Relaxed crystal structures

LiTa3N4 (P-3m1), relaxed in r2SCAN:
{"group": "P-3m1", "cell": {"a": 3.044, "c": 10.456}, "sites": [["Ta", "1a", 0, 0, 0], ["Ta", "2d", "2/3", "1/3", 0.2549], ["N", "2d", "1/3", "2/3", 0.1186], ["N", "2d", "1/3", "2/3", 0.364], ["Li", "1b", 0, 0, 0.5]]}

Li6Ta7N14 (R-3), relaxed in r2SCAN:
{"group": "R-3", "cell": {"a": 8.177, "c": 15.096}, "sites": [["Li", "18f", 0.2892, 0.8586, -0.001], ["Ta", "3b", 0, 0, 0.5], ["Ta", "18f", 0.2854, 0.854, 0.5068], ["N", "6c", 0, 0, 0.2358], ["N", "18f", 0.2859, 0.8565, 0.2398], ["N", "18f", 0.2837, 0.8616, 0.7613]]}

Na8Ta9N18 (P-31m), relaxed in r2SCAN:
{"group": "P-31m", "cell": {"a": 5.403, "c": 17.001}, "sites": [["Na", "2c", "1/3", "2/3", 0], ["Na", "6k", 0.3337, 0, 0.3331], ["Ta", "1b", 0, 0, 0.5], ["Ta", "2d", "1/3", "2/3", 0.5], ["Ta", "6k", 0.6677, 0, 0.1671], ["N", "2e", 0, 0, 0.2328], ["N", "4h", "1/3", "2/3", 0.2332], ["N", "6k", 0.3372, 0, 0.1063], ["N", "6k", 0.6667, 0, 0.4361]]}

Na8Ta9N18 (C2/m), relaxed in r2SCAN:
{"group": "C2/m", "cell": {"a": 16.206, "b": 9.352, "c": 6.715, "beta": 122.46}, "sites": [["Na", "4g", 0, 0.3242, 0], ["Na", "4i", 0.3325, 0, -0.0018], ["Na", "8j", 0.1625, 0.1621, -0.0003], ["Ta", "2c", 0, 0, 0.5], ["Ta", "4h", 0, 0.3334, 0.5], ["Ta", "4i", 0.3342, 0, 0.5022], ["Ta", "8j", 0.1645, 0.1662, 0.4933], ["N", "4i", 0.1825, 0, 0.3162], ["N", "4i", 0.5118, 0, 0.3046], ["N", "4i", 0.8467, 0, 0.3077], ["N", "8j", 0.1783, 0.3316, 0.3059], ["N", "8j", 0.5141, 0.3317, 0.3134], ["N", "8j", 0.846, 0.3348, 0.3076]]}

Ag2Ta6N5 (P-3m1), relaxed in LDA:
{"group": "P-3m1", "cell": {"a": 2.898, "c": 21.282}, "sites": [["N", "1a", 0, 0, 0], ["N", "2c", 0, 0, 0.1323], ["N", "2c", 0, 0, 0.2656], ["Ta", "2d", "1/3", "2/3", 0.0654], ["Ta", "2d", "1/3", "2/3", 0.1994], ["Ta", "2d", "1/3", "2/3", 0.3338], ["Ag", "2d", "2/3", "1/3", 0.4456]]}

Ag2Ta6N5 (P-3m1), relaxed in LDA:
{"group": "P-3m1", "cell": {"a": 2.909, "c": 21.033}, "sites": [["N", "1a", 0, 0, 0], ["N", "2c", 0, 0, 0.1331], ["N", "2c", 0, 0, 0.2655], ["Ta", "2d", "1/3", "2/3", 0.066], ["Ta", "2d", "1/3", "2/3", 0.201], ["Ta", "2d", "2/3", "1/3", 0.3324], ["Ag", "2d", "1/3", "2/3", 0.4451]]}

Na8Ta9N18 (C2/m), relaxed in r2SCAN:
{"group": "C2/m", "cell": {"a": 43.787, "b": 3.121, "c": 6.692, "beta": 109.45}, "sites": [["Na", "4i", 0.1099, 0, -0.354], ["Na", "4i", 0.2222, 0, 0.3308], ["Na", "4i", 0.333, 0, 0.0086], ["Na", "4i", 0.4512, 0, -0.2846], ["Ta", "2c", 0, 0, 0.5], ["Ta", "4i", 0.112, 0, 0.1523], ["Ta", "4i", 0.2225, 0, 0.8296], ["Ta", "4i", 0.3333, 0, 0.5071], ["Ta", "4i", 0.4442, 0, 0.1769], ["N", "4i", 0.062, 0, 0.0389], ["N", "4i", 0.1634, 0, 0.2758], ["N", "4i", 0.2815, 0, 0.3863], ["N", "4i", 0.3919, 0, 0.0627], ["N", "4i", 0.4935, 0, 0.2849], ["N", "4i", 0.6166, 0, 0.3743], ["N", "4i", 0.7266, 0, 0.05], ["N", "4i", 0.8285, 0, 0.288], ["N", "4i", 0.949, 0, 0.3997]]}

Ag13Ta12N11 (P-6m2), relaxed in r2SCAN:
{"group": "P-6m2", "cell": {"a": 2.929, "c": 64.922}, "sites": [["N", "1a", 0, 0, 0], ["N", "2g", 0, 0, 0.0445], ["N", "2g", 0, 0, 0.0889], ["N", "2g", 0, 0, 0.1334], ["N", "2g", 0, 0, 0.1779], ["N", "2g", 0, 0, 0.2221], ["Ta", "2h", "1/3", "2/3", 0.0222], ["Ta", "2h", "1/3", "2/3", 0.0667], ["Ta", "2h", "1/3", "2/3", 0.1112], ["Ta", "2h", "1/3", "2/3", 0.1556], ["Ta", "2h", "1/3", "2/3", 0.2002], ["Ta", "2h", "1/3", "2/3", 0.2447], ["Ag", "2i", "2/3", "1/3", 0.2824], ["Ag", "2g", 0, 0, 0.3187], ["Ag", "2h", "1/3", "2/3", 0.3551], ["Ag", "2i", "2/3", "1/3", 0.3913], ["Ag", "2g", 0, 0, 0.4275], ["Ag", "2h", "1/3", "2/3", 0.4637], ["Ag", "1f", "2/3", "1/3", 0.5]]}

Ag13Ta12N11 (P-3m1), relaxed in r2SCAN:
{"group": "P-3m1", "cell": {"a": 2.931, "c": 129.697}, "sites": [["Ta", "2d", "1/3", "2/3", 0.0096], ["Ta", "2d", "1/3", "2/3", 0.0319], ["Ta", "2d", "1/3", "2/3", 0.0541], ["Ta", "2d", "1/3", "2/3", 0.0764], ["Ta", "2d", "1/3", "2/3", 0.0986], ["Ta", "2d", "1/3", "2/3", 0.1209], ["Ta", "2d", "1/3", "2/3", 0.1431], ["Ta", "2d", "1/3", "2/3", 0.1654], ["Ta", "2d", "1/3", "2/3", 0.1877], ["Ta", "2d", "1/3", "2/3", 0.2099], ["Ta", "2d", "1/3", "2/3", 0.2322], ["Ta", "2d", "1/3", "2/3", 0.2545], ["N", "2c", 0, 0, 0.0208], ["N", "2c", 0, 0, 0.043], ["N", "2c", 0, 0, 0.0653], ["N", "2c", 0, 0, 0.0875], ["N", "2c", 0, 0, 0.1098], ["N", "2c", 0, 0, 0.132], ["N", "2c", 0, 0, 0.1543], ["N", "2c", 0, 0, 0.1765], ["N", "2c", 0, 0, 0.1988], ["N", "2c", 0, 0, 0.221], ["N", "2c", 0, 0, 0.2431], ["Ag", "2d", "2/3", "1/3", 0.2733], ["Ag", "2d", "1/3", "2/3", 0.2916], ["Ag", "2c", 0, 0, 0.3098], ["Ag", "2d", "2/3", "1/3", 0.3279], ["Ag", "2d", "1/3", "2/3", 0.346], ["Ag", "2c", 0, 0, 0.3641], ["Ag", "2d", "2/3", "1/3", 0.3822], ["Ag", "2d", "1/3", "2/3", 0.4004], ["Ag", "2c", 0, 0, 0.4185], ["Ag", "2d", "2/3", "1/3", 0.4366], ["Ag", "2d", "1/3", "2/3", 0.4547], ["Ag", "2c", 0, 0, 0.4728], ["Ag", "2d", "2/3", "1/3", 0.4909]]}
